Relaxed surfaces of AgCd2AlTe4 (I-4)

Miller indices refer to the conventional cell with roughly a = 6.4 Å, c = 12.8 Å. A slab's termination, or an adsorbate's site, needn't be the most stable one. Unless it was free, the lattice is the bulk crystal's, which may come from another functional.

A (102) slab (5 Ag, 5 Al, 10 Cd and 20 Te atoms), relaxed in r2SCAN+rVV10 with the first 8 atoms held:
40
Lattice="6.3672 0 0 0 18.0329 0 0 0 23.611" pbc="T T F"
Te 4.705 6.832 11.708
Cd 0 0.024 11.82
Cd 0 4.532 11.82
Ag 0 9.04 11.82
Te 4.887 11.377 11.803
Al 0 13.548 11.82
Te 4.664 2.261 11.903
Te 4.846 15.691 11.866
Te 4.85 2.167 6.906
Te 4.632 11.3 6.921
Te 4.604 16.018 7.159
Te 4.495 6.759 7.347
Ag 5.72 13.609 7.852
Al 5.847 0.056 7.953
Cd 5.937 4.471 7.973
Cd 5.93 9.137 7.962
Ag 3.54 2.25 9.338
Cd 3.366 11.408 9.368
Te 1.556 0.163 9.471
Te 1.79 4.506 9.609
Al 3.132 6.778 9.574
Te 1.445 13.504 9.624
Cd 3.132 15.755 9.552
Te 1.753 8.999 9.669
Te 1.598 13.753 13.911
Te 1.755 0.009 14.033
Cd 3.123 11.398 14.036
Al 3.138 2.259 14.107
Te 1.626 4.42 14.126
Te 1.598 8.992 14.089
Cd 3.316 6.648 14.181
Ag 3.612 15.872 14.375
Al 5.921 9.075 15.61
Ag 5.767 4.555 15.706
Cd 5.894 13.672 15.735
Cd 5.867 18.009 15.721
Te 4.418 2.281 16.34
Te 4.715 11.199 16.411
Te 4.809 6.986 16.533
Te 4.69 15.804 16.892

A (102) slab (10 Ag, 10 Al, 20 Cd and 40 Te atoms), relaxed in r2SCAN+rVV10 with the first 32 atoms held:
80
Lattice="6.3672 0 0 0 36.0658 0 0 0 25.6705" pbc="T T F"
Te 4.705 6.832 11.708
Te 4.705 24.864 11.708
Cd 0 0.024 11.82
Cd 0 4.532 11.82
Ag 0 9.04 11.82
Te 4.887 11.377 11.803
Al 0 13.548 11.82
Cd 0 18.057 11.82
Cd 0 22.565 11.82
Ag 0 27.073 11.82
Te 4.887 29.41 11.803
Al 0 31.581 11.82
Te 4.664 2.261 11.903
Te 4.846 15.691 11.866
Te 4.664 20.294 11.903
Te 4.846 33.724 11.866
Te 1.522 13.6 13.962
Te 1.522 31.633 13.962
Te 1.703 0.112 14.057
Al 3.184 2.284 14.074
Te 1.662 4.426 14.12
Cd 3.184 6.792 14.074
Cd 3.184 11.3 14.074
Ag 3.184 15.808 14.074
Te 1.703 18.145 14.057
Al 3.184 20.317 14.074
Te 1.662 22.459 14.12
Cd 3.184 24.825 14.074
Cd 3.184 29.333 14.074
Ag 3.184 33.841 14.074
Te 1.48 9.03 14.157
Te 1.48 27.062 14.157
Te 4.799 2.25 6.931
Te 4.632 11.328 6.943
Te 4.841 20.211 6.937
Te 4.626 16.031 7.116
Te 4.497 34.159 7.104
Te 4.494 6.81 7.329
Te 4.468 24.819 7.339
Ag 5.722 13.639 7.869
Al 5.862 18.099 7.942
Al 5.777 0.143 7.965
Cd 5.943 4.546 7.968
Cd 5.935 9.177 7.986
Cd 5.918 22.552 7.964
Cd 5.62 27.32 8.218
Ag 6.166 32.497 8.266
Cd 3.78 29.089 9.105
Te 1.524 0.107 9.44
Ag 3.477 2.215 9.369
Cd 3.349 11.424 9.382
Ag 3.499 20.292 9.353
Cd 3.183 15.763 9.524
Te 1.564 18.177 9.478
Te 1.787 4.517 9.602
Al 3.144 6.79 9.567
Te 1.456 13.526 9.635
Te 1.769 22.536 9.604
Al 3.085 24.828 9.56
Te 1.711 27.034 9.629
Cd 3.11 33.69 9.579
Te 1.758 9.004 9.687
Te 1.636 31.292 9.701
Ag 5.787 4.544 15.67
Al 5.827 9.054 15.718
Cd 5.776 13.694 15.743
Cd 5.8 18.092 15.728
Cd 5.778 35.999 15.701
Cd 5.808 31.568 15.799
Ag 5.973 22.797 15.993
Al 6.124 26.96 16.129
Te 4.424 2.288 16.332
Te 4.48 20.471 16.316
Te 4.695 6.928 16.473
Te 4.658 11.198 16.512
Te 4.461 15.868 16.625
Te 4.706 29.106 16.561
Te 4.473 33.78 16.608
Te 4.277 25.003 16.723
Te 0.734 25.043 17.618

A (110) slab (3 Ag, 3 Al, 6 Cd and 12 Te atoms), relaxed in r2SCAN+rVV10 with the first 8 atoms held:
24
Lattice="7.8119 0 0 -2.6222 7.3587 0 0 0 25.8132" pbc="T T F"
Te -0.062 2.763 11.702
Ag 0 0 11.831
Cd 2.595 3.679 11.831
Te 2.567 6.489 11.959
Al 3.906 0 14.082
Te 3.863 2.628 14.111
Cd -1.311 3.679 14.082
Te -1.206 6.517 14.053
Te 2.438 6.521 6.931
Te -0.113 2.924 7.389
Cd 7.35 0.232 7.904
Ag 2.294 4.074 8.049
Cd 1.374 7.236 9.355
Al -1.304 3.692 9.514
Te 4.051 2.748 9.644
Te -1.307 6.318 9.654
Te 2.555 6.352 16.184
Cd 7.793 0.043 16.3
Te 0.075 2.875 16.495
Ag 2.926 3.518 16.55
Cd 3.535 0.331 17.945
Al 6.083 3.922 17.981
Te -1.486 6.386 18.758
Te 3.998 2.868 19.033

A (103) slab (3 Ag, 3 Al, 6 Cd and 12 Te atoms), relaxed in r2SCAN+rVV10 with the first 10 atoms held:
24
Lattice="6.3672 0 0 -3.1836 11.488 0 0 0 24.5729" pbc="T T F"
Ag 3.184 6.194 10.296
Te 1.703 8.489 10.738
Al 3.184 10.615 11.181
Te 4.846 1.219 11.646
Cd 0 3.548 12.065
Te 4.664 5.725 12.586
Cd 0 7.968 12.95
Te -1.662 10.245 13.292
Ag 3.184 0.901 13.835
Te 1.703 3.196 14.277
Te 4.783 2.24 7.139
Te -1.694 6.474 7.899
Al -0.584 4.205 8.301
Te -1.933 11.018 8.924
Cd -0.542 8.642 9.099
Cd 3.166 1.603 9.295
Te 1.538 4.01 9.785
Al 3.171 5.359 14.739
Te 1.766 7.57 15.15
Cd 2.657 10.29 15.089
Cd -0.594 2.814 15.857
Te 4.365 0.529 16.445
Ag -0.228 6.417 16.364
Te 4.21 4.831 17.071

A (105) slab (5 Ag, 5 Al, 10 Cd and 20 Te atoms), relaxed in r2SCAN+rVV10 with the first 16 atoms held:
40
Lattice="6.3672 0 0 -3.1836 17.1505 0 0 0 27.6469" pbc="T T F"
Te -1.703 10.31 11.713
Ag 3.184 5.331 11.94
Te 4.846 0.184 12.235
Cd 0 12.429 12.533
Te 1.703 7.485 12.846
Cd 0 2.376 13.125
Te -1.662 14.586 13.337
Al 3.184 9.474 13.718
Te 4.664 4.4 14.084
Ag 0 16.572 14.31
Te 1.662 11.425 14.605
Cd 0 6.519 14.903
Te 1.703 1.576 15.216
Cd 3.184 13.617 15.495
Te 4.705 8.677 15.707
Al 3.184 3.564 16.088
Te 4.34 2.412 8.026
Ag 6.035 0.509 8.642
Te -1.706 15.879 9.268
Al -0.715 3.898 9.624
Te 4.554 6.2 9.567
Cd 3.03 0.893 10.125
Te 1.235 13.74 10.299
Ag 2.885 11.784 10.542
Te 1.443 3.341 10.916
Cd -0.44 7.86 11.186
Al 3.119 15.3 11.317
Te 1.328 15.55 16.457
Ag 0.306 10.508 16.892
Te 1.525 5.384 17.041
Cd -0.074 0.485 17.205
Cd 2.647 7.917 17.433
Te -1.512 12.606 17.516
Te 4.866 2.914 18.041
Al -0.152 14.628 18.534
Cd 3.15 1.032 18.808
Cd 2.526 12.029 19.066
Te 1.392 9.514 19.203
Te -1.923 16.446 19.453
Te 1.392 14.098 20.468
